Relaxed structures: R-3m Bi2Te3(0001) on Fd-3m Si(111)

7 cells of Bi2Te3(0001) on 9 of Si(111), with [1-540] along [10-1]; the film is strained by −0.9% and −0.9% in the plane and +1.1% along its normal. The learned potential PET-MAD placed the film on the substrate, for up to three pairs of terminations. DFT then relaxed up to 6 Å on each side of the interface, with the rest of the substrate held and the rest of the film rigid, and the same atoms of each slab alone.

The interface (42 Bi, 9 H, 144 Si and 63 Te atoms), relaxed in r2SCAN+rVV10:
258
Lattice="11.5209 0 0 -5.7604 9.9774 0 0 0 69.12" pbc="T T F"
H 0.012 0.006 6.753
H 3.852 0.006 6.753
H 7.692 0.006 6.753
H -1.909 3.332 6.753
H 1.932 3.332 6.753
H 5.772 3.332 6.753
H -3.829 6.657 6.753
H 0.012 6.657 6.753
H 3.852 6.657 6.753
Si 0.009 0.004 8.247
Si 3.849 0.004 8.247
Si 7.689 0.004 8.247
Si -1.911 3.33 8.247
Si 1.929 3.33 8.247
Si 5.769 3.33 8.247
Si -3.832 6.656 8.247
Si 0.009 6.656 8.247
Si 3.849 6.656 8.247
Si 1.928 1.111 9.003
Si 5.768 1.111 9.003
Si 9.608 1.111 9.003
Si 0.008 4.437 9.003
Si 3.848 4.437 9.003
Si 7.688 4.437 9.003
Si -1.912 7.763 9.003
Si 1.928 7.763 9.003
Si 5.768 7.763 9.003
Si 1.929 1.112 11.352
Si 5.77 1.112 11.352
Si 9.61 1.112 11.352
Si 0.009 4.438 11.352
Si 3.85 4.438 11.352
Si 7.69 4.438 11.352
Si -1.911 7.764 11.352
Si 1.929 7.764 11.352
Si 5.77 7.764 11.352
Si 0.01 2.22 12.131
Si 3.85 2.22 12.131
Si 7.69 2.22 12.131
Si -1.91 5.546 12.131
Si 1.93 5.546 12.131
Si 5.77 5.546 12.131
Si -3.831 8.872 12.131
Si 0.01 8.872 12.131
Si 3.85 8.872 12.131
Si 0 2.217 14.478
Si 3.84 2.217 14.478
Si 7.681 2.217 14.478
Si -1.92 5.543 14.478
Si 1.92 5.543 14.478
Si 5.76 5.543 14.478
Si -3.84 8.869 14.478
Si 0 8.869 14.478
Si 3.84 8.869 14.478
Si 0 0 15.262
Si 3.84 0 15.262
Si 7.681 0 15.262
Si -1.92 3.326 15.262
Si 1.92 3.326 15.262
Si 5.76 3.326 15.262
Si -3.84 6.652 15.262
Si 0 6.652 15.262
Si 3.84 6.652 15.262
Si 0 0 17.614
Si 3.84 0 17.614
Si 7.681 0 17.614
Si -1.92 3.326 17.614
Si 1.92 3.326 17.614
Si 5.76 3.326 17.614
Si -3.84 6.652 17.614
Si 0 6.652 17.614
Si 3.84 6.652 17.614
Si 1.92 1.109 18.398
Si 5.76 1.109 18.398
Si 9.601 1.109 18.398
Si 0 4.434 18.398
Si 3.84 4.434 18.398
Si 7.681 4.434 18.398
Si -1.92 7.76 18.398
Si 1.92 7.76 18.398
Si 5.76 7.76 18.398
Si 1.92 1.109 20.749
Si 5.76 1.109 20.749
Si 9.601 1.109 20.749
Si 0 4.434 20.749
Si 3.84 4.434 20.749
Si 7.681 4.434 20.749
Si -1.92 7.76 20.749
Si 1.92 7.76 20.749
Si 5.76 7.76 20.749
Si 0 2.217 21.533
Si 3.84 2.217 21.533
Si 7.681 2.217 21.533
Si -1.92 5.543 21.533
Si 1.92 5.543 21.533
Si 5.76 5.543 21.533
Si -3.84 8.869 21.533
Si 0 8.869 21.533
Si 3.84 8.869 21.533
Si 0 2.217 23.885
Si 3.84 2.217 23.885
Si 7.681 2.217 23.885
Si -1.92 5.543 23.885
Si 1.92 5.543 23.885
Si 5.76 5.543 23.885
Si -3.84 8.869 23.885
Si 0 8.869 23.885
Si 3.84 8.869 23.885
Si 0 0 24.669
Si 3.84 0 24.669
Si 7.681 0 24.669
Si -1.92 3.326 24.669
Si 1.92 3.326 24.669
Si 5.76 3.326 24.669
Si -3.84 6.652 24.669
Si 0 6.652 24.669
Si 3.84 6.652 24.669
Si 3.827 0.012 27.029
Si 7.696 0.011 27.028
Si 1.88 3.321 27.018
Si 5.75 3.306 27.027
Si 9.583 3.342 27.028
Si 3.858 6.624 27.017
Si -3.828 6.651 27.028
Si 0.011 6.686 27.02
Si 5.748 9.963 27.028
Si 1.891 1.108 27.809
Si 5.763 1.09 27.829
Si 9.609 1.13 27.829
Si 3.813 4.394 27.779
Si 7.653 4.435 27.827
Si -0.03 4.476 27.787
Si 5.768 7.739 27.809
Si -1.914 7.779 27.812
Si 1.963 7.768 27.782
Si 3.762 4.404 30.122
Si 0.003 4.512 30.139
Si 1.972 7.721 30.129
Si 1.883 1.045 30.164
Si 5.737 1.069 30.206
Si 9.635 1.121 30.208
Si 7.638 4.46 30.205
Si -1.963 7.817 30.168
Si 5.825 7.756 30.164
Si 3.79 2.173 30.903
Si 7.67 2.213 30.883
Si 0.022 2.302 30.891
Si 5.662 5.519 30.892
Si -1.956 5.598 30.9
Si 0.052 8.805 30.895
Si 3.897 8.856 30.892
Si 1.915 5.55 30.984
Si -3.847 8.867 31.116
Te 3.527 0.861 33.383
Te 0.294 3.44 33.422
Te 4.477 5.153 33.409
Te -2.941 6.43 33.392
Te 0.905 7.912 33.41
Te 5.088 9.241 33.381
Te 7.653 2.191 33.499
Bi 5.08 2.726 35.247
Bi 2.696 9.659 35.246
Bi 1.047 1.195 35.278
Bi -2.117 4.135 35.257
Bi 1.901 5.509 35.307
Bi 6.035 6.914 35.274
Bi -1.404 8.402 35.269
Te 5.974 0.307 37.282
Te 10.116 1.653 37.274
Te 2.72 3.152 37.332
Te 6.875 4.574 37.276
Te -0.543 5.952 37.339
Te 3.502 7.393 37.323
Te -3.864 8.825 37.377
Bi 3.541 0.748 39.41
Bi 7.655 2.173 39.41
Bi 0.249 3.598 39.41
Bi 4.363 5.024 39.41
Bi -3.043 6.449 39.41
Bi 1.072 7.874 39.41
Bi 5.186 9.3 39.41
Te 1.071 1.224 41.151
Te 5.186 2.649 41.151
Te -2.22 4.074 41.151
Te 1.894 5.5 41.151
Te 6.009 6.925 41.151
Te -1.397 8.35 41.151
Te 2.717 9.776 41.151
Te 6.01 0.274 44.192
Te 10.124 1.699 44.192
Te 2.718 3.124 44.192
Te 6.833 4.55 44.192
Te -0.574 5.975 44.192
Te 3.541 7.401 44.192
Te -3.865 8.826 44.192
Bi 3.543 0.75 45.932
Bi 7.658 2.176 45.932
Bi 0.252 3.601 45.932
Bi 4.366 5.026 45.932
Bi -3.04 6.452 45.932
Bi 1.074 7.877 45.932
Bi 5.189 9.302 45.932
Te 1.073 1.224 47.992
Te 5.188 2.649 47.992
Te -2.218 4.074 47.992
Te 1.896 5.5 47.992
Te 6.011 6.925 47.992
Te -1.396 8.35 47.992
Te 2.719 9.775 47.992
Bi 6.009 0.273 50.05
Bi 10.124 1.698 50.05
Bi 2.718 3.123 50.05
Bi 6.832 4.549 50.05
Bi -0.574 5.974 50.05
Bi 3.541 7.399 50.05
Bi -3.866 8.825 50.05
Te 3.54 0.749 51.791
Te 7.655 2.174 51.791
Te 0.248 3.599 51.791
Te 4.363 5.025 51.791
Te -3.043 6.45 51.791
Te 1.071 7.875 51.791
Te 5.186 9.3 51.791
Te 1.072 1.224 54.833
Te 5.187 2.649 54.833
Te -2.219 4.075 54.833
Te 1.895 5.5 54.833
Te 6.01 6.925 54.833
Te -1.397 8.351 54.833
Te 2.718 9.776 54.833
Bi 6.012 0.275 56.573
Bi 10.127 1.701 56.573
Bi 2.72 3.126 56.573
Bi 6.835 4.551 56.573
Bi -0.571 5.977 56.573
Bi 3.543 7.402 56.573
Bi -3.863 8.827 56.573
Te 3.54 0.753 58.628
Te 7.654 2.178 58.628
Te 0.248 3.603 58.628
Te 4.363 5.029 58.628
Te -3.044 6.454 58.628
Te 1.071 7.88 58.628
Te 5.186 9.305 58.628
Bi 1.071 1.231 60.708
Bi 5.186 2.656 60.708
Bi -2.221 4.081 60.708
Bi 1.894 5.507 60.708
Bi 6.008 6.932 60.708
Bi -1.398 8.357 60.708
Bi 2.717 9.783 60.708
Te 6.008 0.282 62.435
Te 10.123 1.707 62.435
Te 2.717 3.133 62.435
Te 6.831 4.558 62.435
Te -0.575 5.983 62.435
Te 3.54 7.409 62.435
Te -3.867 8.834 62.435

The strained slab of R-3m Bi2Te3(0001) alone (42 Bi and 63 Te atoms), relaxed in r2SCAN+rVV10:
105
Lattice="11.5209 0 0 -5.7604 9.9774 0 0 0 43.2" pbc="T T F"
Te 3.537 0.759 7.157
Te 7.651 2.184 7.157
Te 0.245 3.61 7.157
Te 4.36 5.035 7.157
Te -3.046 6.46 7.157
Te 1.068 7.886 7.157
Te 5.183 9.311 7.157
Bi 1.067 1.233 8.884
Bi 5.182 2.659 8.884
Bi -2.225 4.084 8.884
Bi 1.89 5.509 8.884
Bi 6.005 6.935 8.884
Bi -1.402 8.36 8.884
Bi 2.713 9.785 8.884
Te 6.003 0.282 10.964
Te 10.118 1.707 10.964
Te 2.712 3.133 10.964
Te 6.826 4.558 10.964
Te -0.58 5.983 10.964
Te 3.535 7.409 10.964
Te -3.872 8.834 10.964
Bi 3.533 0.753 13.018
Bi 7.648 2.179 13.018
Bi 0.242 3.604 13.018
Bi 4.356 5.03 13.018
Bi -3.05 6.455 13.018
Bi 1.065 7.88 13.018
Bi 5.179 9.306 13.018
Te 1.064 1.23 14.759
Te 5.179 2.655 14.759
Te -2.228 4.08 14.759
Te 1.887 5.506 14.759
Te 6.002 6.931 14.759
Te -1.405 8.356 14.759
Te 2.71 9.781 14.759
Te 6.003 0.28 17.8
Te 10.117 1.705 17.8
Te 2.711 3.13 17.8
Te 6.825 4.556 17.8
Te -0.581 5.981 17.8
Te 3.534 7.406 17.8
Te -3.873 8.832 17.8
Bi 3.536 0.756 19.541
Bi 7.651 2.182 19.541
Bi 0.244 3.607 19.541
Bi 4.359 5.032 19.541
Bi -3.047 6.457 19.541
Bi 1.067 7.883 19.541
Bi 5.182 9.308 19.541
Te 1.066 1.229 21.6
Te 5.181 2.655 21.6
Te -2.226 4.08 21.6
Te 1.889 5.505 21.6
Te 6.004 6.931 21.6
Te -1.403 8.356 21.6
Te 2.712 9.781 21.6
Bi 6.002 0.278 23.658
Bi 10.117 1.704 23.658
Bi 2.71 3.129 23.658
Bi 6.825 4.554 23.658
Bi -0.581 5.98 23.658
Bi 3.533 7.405 23.658
Bi -3.873 8.831 23.658
Te 3.533 0.754 25.399
Te 7.647 2.18 25.399
Te 0.241 3.605 25.399
Te 4.356 5.03 25.399
Te -3.051 6.456 25.399
Te 1.064 7.881 25.399
Te 5.179 9.306 25.399
Te 1.065 1.23 28.441
Te 5.18 2.655 28.441
Te -2.227 4.081 28.441
Te 1.888 5.506 28.441
Te 6.003 6.931 28.441
Te -1.404 8.357 28.441
Te 2.711 9.782 28.441
Bi 6.005 0.281 30.181
Bi 10.119 1.706 30.181
Bi 2.713 3.132 30.181
Bi 6.828 4.557 30.181
Bi -0.579 5.982 30.181
Bi 3.536 7.408 30.181
Bi -3.87 8.833 30.181
Te 3.533 0.759 32.236
Te 7.647 2.184 32.236
Te 0.241 3.609 32.236
Te 4.356 5.035 32.236
Te -3.051 6.46 32.236
Te 1.064 7.885 32.236
Te 5.178 9.311 32.236
Bi 1.064 1.236 34.316
Bi 5.178 2.662 34.316
Bi -2.228 4.087 34.316
Bi 1.887 5.513 34.316
Bi 6.001 6.938 34.316
Bi -1.405 8.363 34.316
Bi 2.71 9.789 34.316
Te 6.001 0.288 36.043
Te 10.116 1.713 36.043
Te 2.709 3.138 36.043
Te 6.824 4.564 36.043
Te -0.582 5.989 36.043
Te 3.532 7.415 36.043
Te -3.874 8.84 36.043
